Relaxed structures from a DFT study of SiCl2I2 adsorbed on Mo/Si-terminated tetragonal MoSi2(110)

They can include metastable forms and reference structures, such as a clean host or a free molecule. Learned potentials proposed many of the starting structures, and made any amorphous part.

A slab (Cl2I2Mo28Si57), relaxed in rev-vdW-DF2 with the first 42 atoms held:
89
Lattice="12.0174 0 0 -6.0044 10.4182 0 0 0 25" pbc="T T F"
Si 10.746 0.245 6
Mo 8.155 0.744 6
Si 5.564 1.243 6
Si 3.021 1.733 6
Mo 0.43 2.232 6
Si 9.857 2.732 6
Si 7.314 3.222 6
Mo 4.723 3.721 6
Si 2.132 4.22 6
Si -0.411 4.71 6
Mo -3.002 5.209 6
Si 6.424 5.708 6
Si 3.881 6.198 6
Mo 1.29 6.697 6
Si -1.301 7.197 6
Si -3.844 7.686 6
Mo 5.583 8.186 6
Si 2.992 8.685 6
Si 0.449 9.175 6
Mo -2.142 9.674 6
Si -4.733 10.173 6
Mo 0 0 8.274
Si 9.426 0.499 8.274
Si 6.884 0.989 8.274
Mo 4.293 1.488 8.274
Si 1.702 1.988 8.274
Si -0.841 2.477 8.274
Mo 8.585 2.977 8.274
Si 5.994 3.476 8.274
Si 3.451 3.966 8.274
Mo 0.86 4.465 8.274
Si -1.731 4.964 8.274
Si 7.744 5.454 8.274
Mo 5.153 5.953 8.274
Si 2.562 6.452 8.274
Si 0.019 6.942 8.274
Mo -2.572 7.441 8.274
Si 6.854 7.941 8.274
Si 4.312 8.431 8.274
Mo 1.721 8.93 8.274
Si -0.871 9.429 8.274
Si -3.413 9.919 8.274
Mo 8.15 0.738 10.519
Mo 0.429 2.241 10.52
Mo 4.726 3.732 10.521
Mo -3.005 5.212 10.511
Mo 5.584 8.171 10.522
Mo -2.148 9.673 10.509
Si 10.745 0.245 10.552
Si 5.562 1.242 10.565
Si 3.019 1.734 10.558
Si 9.858 2.733 10.564
Si 7.312 3.223 10.561
Si 2.127 4.228 10.577
Si -0.42 4.711 10.573
Si 6.429 5.707 10.57
Si 3.878 6.199 10.613
Mo 1.287 6.698 10.555
Si -1.302 7.197 10.566
Si -3.843 7.686 10.569
Si 2.987 8.678 10.578
Si 0.44 9.176 10.57
Si -4.733 10.173 10.557
Mo 4.287 1.494 12.71
Mo 8.58 2.973 12.71
Mo -2.567 7.448 12.724
Mo 6.009 10.412 12.701
Si 9.421 0.533 12.806
Si 6.903 1.015 12.815
Si 1.679 1.948 12.805
Si -0.827 2.448 12.814
Si 5.975 3.446 12.812
Si 3.464 3.953 12.78
Mo 0.848 4.434 12.772
Si -1.773 4.964 12.818
Si 7.776 5.455 12.822
Mo 5.176 5.949 12.789
Si 0.046 6.938 12.819
Si 6.849 7.966 12.813
Si 4.332 8.446 12.783
Mo 1.719 8.961 12.767
Si -0.902 9.442 12.808
Si -3.392 9.916 12.82
Si 2.546 6.451 13.07
Cl 5.088 5.966 15.343
I 1.032 4.316 15.592
Si 2.83 6.395 15.602
I 1.919 8.991 15.586
Cl 2.999 6.367 17.714

A slab (Cl2I2Mo28Si57), relaxed in rev-vdW-DF2 with the first 42 atoms held:
89
Lattice="12.0174 0 0 -6.0044 10.4182 0 0 0 25" pbc="T T F"
Si 10.746 0.245 6
Mo 8.155 0.744 6
Si 5.564 1.243 6
Si 3.021 1.733 6
Mo 0.43 2.232 6
Si 9.857 2.732 6
Si 7.314 3.222 6
Mo 4.723 3.721 6
Si 2.132 4.22 6
Si -0.411 4.71 6
Mo -3.002 5.209 6
Si 6.424 5.708 6
Si 3.881 6.198 6
Mo 1.29 6.697 6
Si -1.301 7.197 6
Si -3.844 7.686 6
Mo 5.583 8.186 6
Si 2.992 8.685 6
Si 0.449 9.175 6
Mo -2.142 9.674 6
Si -4.733 10.173 6
Mo 0 0 8.274
Si 9.426 0.499 8.274
Si 6.884 0.989 8.274
Mo 4.293 1.488 8.274
Si 1.702 1.988 8.274
Si -0.841 2.477 8.274
Mo 8.585 2.977 8.274
Si 5.994 3.476 8.274
Si 3.451 3.966 8.274
Mo 0.86 4.465 8.274
Si -1.731 4.964 8.274
Si 7.744 5.454 8.274
Mo 5.153 5.953 8.274
Si 2.562 6.452 8.274
Si 0.019 6.942 8.274
Mo -2.572 7.441 8.274
Si 6.854 7.941 8.274
Si 4.312 8.431 8.274
Mo 1.721 8.93 8.274
Si -0.871 9.429 8.274
Si -3.413 9.919 8.274
Mo 8.159 0.755 10.518
Mo 0.428 2.236 10.514
Mo 9.015 5.194 10.525
Mo 1.284 6.696 10.509
Mo 5.579 8.181 10.52
Mo -2.143 9.685 10.523
Si 10.745 0.246 10.56
Si 5.555 1.251 10.575
Si 3.013 1.734 10.576
Si 9.862 2.73 10.571
Si 7.313 3.222 10.605
Mo 4.72 3.72 10.554
Si 2.129 4.221 10.563
Si -0.412 4.709 10.57
Si 6.421 5.705 10.576
Si 3.873 6.201 10.57
Si -1.302 7.196 10.559
Si -3.845 7.687 10.555
Si 2.99 8.684 10.564
Si 0.446 9.174 10.559
Si -4.731 10.175 10.567
Mo 0.866 4.47 12.723
Mo -2.577 7.434 12.704
Mo 1.715 8.935 12.71
Mo 6.008 10.417 12.71
Si 9.409 0.471 12.812
Si 6.903 0.971 12.761
Mo 4.287 1.463 12.784
Si 1.66 1.987 12.821
Si -0.81 2.479 12.826
Mo 8.6 2.97 12.788
Si 3.466 3.974 12.806
Si -1.741 4.986 12.821
Si 7.763 5.472 12.79
Mo 5.149 5.987 12.765
Si 2.529 6.465 12.808
Si 0.039 6.937 12.82
Si 6.845 7.975 12.812
Si 4.33 8.46 12.815
Si -0.896 9.391 12.811
Si -3.394 9.893 12.824
Si 5.982 3.486 13.017
Cl 4.553 1.495 15.3
Cl 8.423 2.952 15.333
Si 6.105 3.293 15.521
I 5.267 5.945 15.588
I 6.153 3.038 18.034
